Relaxed structures: Pa-3 SrN2O6(110) on I-42d AgAlTe2(110)

2 cells of SrN2O6(110) on 3 of AgAlTe2(110), with [001] along [1-11]; the film is strained by +1.0% and −4.1% in the plane and +1.4% along its normal. The learned potential PET-MAD placed the film on the substrate, for up to three pairs of terminations. DFT then relaxed up to 6 Å on each side of the interface, with the rest of the substrate held and the rest of the film rigid, and the same atoms of each slab alone.

The interface (Ag27Al27N56O168Sr28Te54), relaxed in r2SCAN+rVV10:
360
Lattice="7.5008 0 0 1.0634 21.5621 0 0 0 53.76" pbc="T T F"
Te 0.201 2.845 6.756
Te 5.556 10.032 6.756
Te 3.41 17.22 6.756
Te 2.62 6.29 7.403
Te 7.975 13.478 7.403
Te 5.829 20.665 7.403
Ag 7.16 0.499 8.024
Al 2.142 3.804 8.018
Ag 5.014 7.686 8.024
Al 7.497 10.992 8.018
Ag 2.868 14.873 8.024
Al 5.352 18.179 8.018
Ag 6.844 3.458 9.305
Ag 4.699 10.646 9.305
Ag 2.553 17.833 9.305
Te 3.977 2.705 9.493
Te 1.831 9.892 9.493
Te 7.186 17.08 9.493
Al 3.734 0.082 9.581
Al 1.588 7.269 9.581
Al 6.943 14.456 9.581
Te 6.652 6.293 9.728
Te 4.506 13.481 9.728
Te 2.36 20.668 9.728
Te 2.865 6.362 11.717
Te 0.719 13.549 11.717
Te 6.074 20.736 11.717
Al 0 0 11.808
Ag 2.678 3.594 11.808
Al 5.355 7.187 11.808
Ag 0.532 10.781 11.808
Al 3.209 14.375 11.808
Ag 5.887 17.968 11.808
Te 7.579 2.622 11.899
Te 5.434 9.81 11.899
Te 3.288 16.997 11.899
Ag 3.75 0 14.048
Al 6.428 3.594 14.048
Te 6.507 6.216 13.957
Ag 1.605 7.187 14.048
Al 4.282 10.781 14.048
Te 4.361 13.403 13.957
Ag 6.96 14.375 14.048
Al 2.136 17.968 14.048
Te 2.215 20.591 13.957
Te 3.938 2.768 14.139
Te 1.792 9.956 14.139
Te 7.147 17.143 14.139
Te 0.187 2.768 16.198
Te 5.542 9.956 16.198
Te 3.396 17.143 16.198
Ag 0 0 16.289
Al 2.678 3.594 16.289
Ag 5.355 7.187 16.289
Al 0.532 10.781 16.289
Ag 3.209 14.375 16.289
Al 5.887 17.968 16.289
Te 2.756 6.216 16.38
Te 8.111 13.403 16.38
Te 5.965 20.591 16.38
Te 3.829 2.622 18.439
Te 1.683 9.81 18.439
Te 7.038 16.997 18.439
Al 3.75 0 18.53
Ag 6.428 3.594 18.53
Al 1.605 7.187 18.53
Ag 4.282 10.781 18.53
Al 6.96 14.375 18.53
Ag 2.136 17.968 18.53
Te 6.615 6.362 18.621
Te 4.469 13.549 18.621
Te 2.324 20.736 18.621
Ag 2.515 3.647 20.642
Te 2.844 6.398 20.715
Te 0.706 13.507 20.692
Te 6.079 20.68 20.674
Al 5.353 7.213 20.751
Ag 0.534 10.706 20.836
Al 3.195 14.358 20.753
Ag 5.861 17.901 20.805
Al 1.064 21.514 20.778
Te 7.464 2.577 20.898
Te 5.388 9.835 20.865
Te 3.236 16.983 20.889
Te 6.569 6.188 22.834
Te 4.36 13.455 22.905
Te 2.313 20.535 22.873
Te 3.728 2.682 22.956
Al 6.202 3.587 22.979
Al 4.22 10.831 23.019
Al 2.054 17.919 23.048
Te 7.103 16.977 23.127
Ag 5.015 21.419 23.146
Ag 1.783 7.171 23.189
Ag 7.142 14.129 23.213
Te 1.741 9.979 23.252
Ag 2.265 14.464 24.433
Ag 4.628 7.039 24.518
Ag 7.163 0.253 24.662
Al 2.27 3.674 24.885
Te 5.557 9.757 24.972
Al 5.725 17.985 25.101
Te 3.239 17.127 25.247
Te 7.27 2.917 25.262
Al 7.859 10.969 25.278
Te 6.031 20.468 25.524
Te 2.404 6.11 25.711
O 2.43 0.853 25.893
Te 7.651 13.462 25.877
O 3.207 11.408 26.275
O 3.843 13.489 26.281
O 3.059 2.884 26.413
N 2.928 1.583 26.71
N 3.758 12.361 26.826
O 1.002 10.055 26.863
O 6.021 17.36 26.872
O 5.664 7.553 27.196
O 1.881 20.696 27.423
O 8.097 17.362 27.526
N 6.968 17.755 27.695
O 3.36 1.259 27.825
N 0.813 10.594 28.024
O 4.275 12.217 27.983
Sr 4.107 9.567 28.125
N 6.368 7.437 28.209
O 7.29 6.618 28.305
O 7.234 11.106 28.294
Sr 4.158 14.863 28.296
Sr 4.246 20.116 28.277
O 6.957 0.548 28.368
Sr 3.486 4.291 28.443
N 1.546 21.417 28.38
O 6.605 18.49 28.644
O 3.91 17.474 28.679
O 3.498 6.993 28.783
O 1.757 10.594 28.832
O 6.107 8.198 29.215
N 2.822 17.459 29.303
O 2.298 21.446 29.419
O 5.579 2.966 29.48
N 2.442 6.96 29.455
O 6.246 13.698 29.481
O 6.287 15.862 29.482
O 5.549 5.127 29.628
O 2.272 16.357 29.558
O 1.718 2.782 29.739
O 1.821 7.992 29.721
O 2.292 18.528 29.652
O 1.999 5.837 29.842
O 2.299 13.409 29.752
N 6.711 14.764 29.931
N 6.044 4.026 29.966
O 5.854 21.473 29.954
O 5.363 10.931 30.087
O 6.979 3.99 30.786
O 7.575 14.75 30.827
Sr 7 1.228 30.902
N 2.206 2.938 30.882
O 3.834 9.646 30.904
Sr 7.621 11.989 30.912
N 2.797 13.693 30.865
O 3.826 14.407 30.933
O 3.259 3.605 31.028
Sr 7.284 6.688 30.991
Sr 7.785 17.418 31.006
O 4.375 20.236 30.95
N 5.346 21.029 31.012
N 4.835 10.374 31.078
O 7.563 9.352 31.311
O 8.045 20.049 31.268
O 1.652 2.437 31.884
O 2.274 13.265 31.919
N 1.524 20.047 32.047
N 1.038 9.325 32.087
O 5.809 21.369 32.119
O 5.307 10.549 32.217
O 5.522 16.239 32.248
O 5.023 5.453 32.3
O 5.178 7.618 32.274
O 5.75 18.394 32.315
O 1.606 10.399 32.403
O 2.043 21.126 32.401
O 1.452 8.238 32.542
O 1.981 18.959 32.471
O 1.44 5.298 32.634
O 1.973 16.088 32.63
O 5.291 2.433 32.682
N 4.636 6.567 32.697
O 5.822 13.214 32.682
N 5.168 17.349 32.697
O 3.702 6.639 33.533
O 4.233 17.42 33.533
O 7.053 1.733 33.741
Sr 3.393 3.882 33.746
N 0.887 5.568 33.726
O 7.226 6.02 33.746
Sr 3.656 9.273 33.745
O 7.585 12.514 33.741
Sr 3.924 14.664 33.746
N 1.419 16.349 33.726
O 7.757 16.801 33.746
Sr 4.188 20.055 33.745
N 5.892 2.189 33.762
N 6.424 12.97 33.762
O 3.076 1.121 33.964
O 3.608 11.902 33.964
N 2.139 1.196 34.796
O 1.488 5.327 34.808
N 2.67 11.977 34.796
O 2.019 16.108 34.808
O 5.33 2.419 34.869
O 5.861 13.2 34.869
O 5.807 8.224 35.045
O 5.773 10.347 35.003
O 6.339 19.005 35.045
O 6.304 21.128 35.003
O 1.556 0.163 35.205
O 1.761 2.296 35.229
O 2.088 10.944 35.205
O 2.293 13.077 35.229
O 1.873 8.051 35.361
O 2.404 18.832 35.361
O 5.255 5.137 35.45
N 6.283 9.305 35.452
O 5.787 15.918 35.45
N 6.815 20.086 35.452
O 7.23 9.336 36.281
O 7.761 20.117 36.281
Sr 7.007 1.182 36.499
O 3.447 4.463 36.467
N 4.625 4.897 36.516
Sr 7.275 6.578 36.498
N 2.418 8.253 36.481
O 3.587 8.705 36.531
Sr 7.539 11.963 36.499
O 3.979 15.244 36.467
N 5.157 15.678 36.516
Sr 7.807 17.359 36.498
N 2.95 19.034 36.481
O 4.118 19.486 36.531
O 7.324 3.813 36.721
O 7.855 14.594 36.721
N 0.77 3.846 37.548
N 1.301 14.627 37.548
O 5.187 5.097 37.629
O 1.797 8.009 37.551
O 5.718 15.878 37.629
O 2.328 18.791 37.551
O 4.753 0.083 37.761
O 4.952 2.21 37.795
O 5.285 10.864 37.761
O 5.484 12.992 37.795
O 1.239 4.933 37.945
O 1.771 15.714 37.945
O 1.278 2.804 37.998
O 1.81 13.585 37.998
O 1.715 10.732 38.124
O 2.246 21.513 38.124
N 4.37 1.177 38.204
O 5.556 7.823 38.189
N 4.902 11.958 38.204
O 6.088 18.605 38.189
O 3.436 1.248 39.04
O 3.968 12.029 39.04
N 0.622 0.178 39.233
O 7.319 7.123 39.248
N 1.153 10.959 39.233
O 7.851 17.904 39.248
O 6.96 0.63 39.253
Sr 3.39 3.883 39.252
N 6.158 7.579 39.269
Sr 3.658 9.273 39.253
O 7.492 11.411 39.253
Sr 3.922 14.664 39.252
N 6.69 18.36 39.269
Sr 4.19 20.054 39.253
O 3.342 6.512 39.471
O 3.873 17.293 39.471
N 2.404 6.587 40.303
O 1.753 10.717 40.315
N 2.936 17.368 40.303
O 2.285 21.499 40.315
O 5.595 7.809 40.376
O 6.127 18.59 40.376
O 5.581 2.852 40.575
O 5.542 5.007 40.62
O 6.112 13.633 40.575
O 6.073 15.788 40.62
O 1.821 5.546 40.689
O 2.055 7.699 40.747
O 2.353 16.327 40.689
O 2.587 18.48 40.747
O 1.656 2.61 40.836
O 2.188 13.391 40.836
N 6.027 3.932 41.011
O 5.438 10.653 41.007
N 6.559 14.713 41.011
O 5.97 21.434 41.007
O 6.964 3.93 41.834
O 7.496 14.711 41.834
N 2.216 2.824 41.924
N 2.747 13.605 41.924
O 3.237 3.542 41.984
O 3.851 9.574 42.001
O 3.769 14.322 41.984
O 4.383 20.355 42.001
Sr 7.005 1.204 42.071
Sr 7.293 6.53 42.111
N 4.905 10.244 42.055
Sr 7.537 11.985 42.071
Sr 7.825 17.311 42.111
N 5.437 21.025 42.055
O 7.636 9.171 42.294
O 8.168 19.952 42.294
O 1.738 2.316 42.968
O 2.27 13.097 42.968
N 1.069 9.208 43.115
N 1.601 19.989 43.115
O 5.421 10.495 43.169
O 5.953 21.276 43.169
O 1.52 10.313 43.494
O 2.051 21.094 43.494
O 5.333 2.507 43.648
O 4.95 5.43 43.551
O 5.248 7.577 43.577
O 1.569 8.149 43.563
O 5.865 13.288 43.648
O 5.482 16.211 43.551
O 5.779 18.358 43.577
O 2.101 18.93 43.563
O 1.445 5.202 43.697
O 1.976 15.983 43.697
N 4.708 6.533 44.061
N 5.24 17.314 44.061
O 7.068 1.757 44.701
N 6.016 2.417 44.725
Sr 3.271 3.637 44.736
Sr 3.634 9.303 44.652
O 7.6 12.538 44.701
N 6.547 13.198 44.725
Sr 3.802 14.418 44.736
Sr 4.165 20.084 44.652
N 0.886 5.511 44.817
O 7.367 6.214 44.79
N 1.418 16.292 44.817
O 7.899 16.995 44.79
O 3.927 6.645 45.03
O 4.459 17.426 45.03
O 3.266 1.001 45.166
O 3.797 11.782 45.166
O 5.601 2.987 45.74
O 6.133 13.768 45.74
O 1.385 5.095 45.864
O 1.917 15.876 45.864
N 2.603 0.985 46.262
N 3.135 11.766 46.262
O 2.818 10.658 46.731
O 3.35 21.439 46.731
O 2.302 2.061 46.79
O 2.834 12.842 46.79
